Relaxed structures from a DFT study of gaseous In(OH); name: hydroxoindium

They can include metastable forms and fragments. An ion may have rearranged or come apart. Learned potentials proposed many of the starting structures.

The neutral form of In(OH) (1 H, 1 In and 1 O atoms, singlet), relaxed in ωB97X-D3(BJ):
3
pbc="F F F"
In 0.409 -0.995 1.131
O -0.42 0.165 -0.296
H 0.011 0.829 -0.836

The cation of In(OH) (1 H, 1 In and 1 O atoms, charge +1, doublet), relaxed in ωB97X-D3(BJ):
3
pbc="F F F"
In 0.418 -0.944 1.076
O -0.497 0.148 -0.317
H 0.079 0.796 -0.759

The anion of In(OH) (1 H, 1 In and 1 O atoms, charge -1, doublet), relaxed in ωB97X-D3(BJ):
3
pbc="F F F"
In 0.486 -0.939 1.118
O -0.546 0.172 -0.334
H 0.06 0.767 -0.784
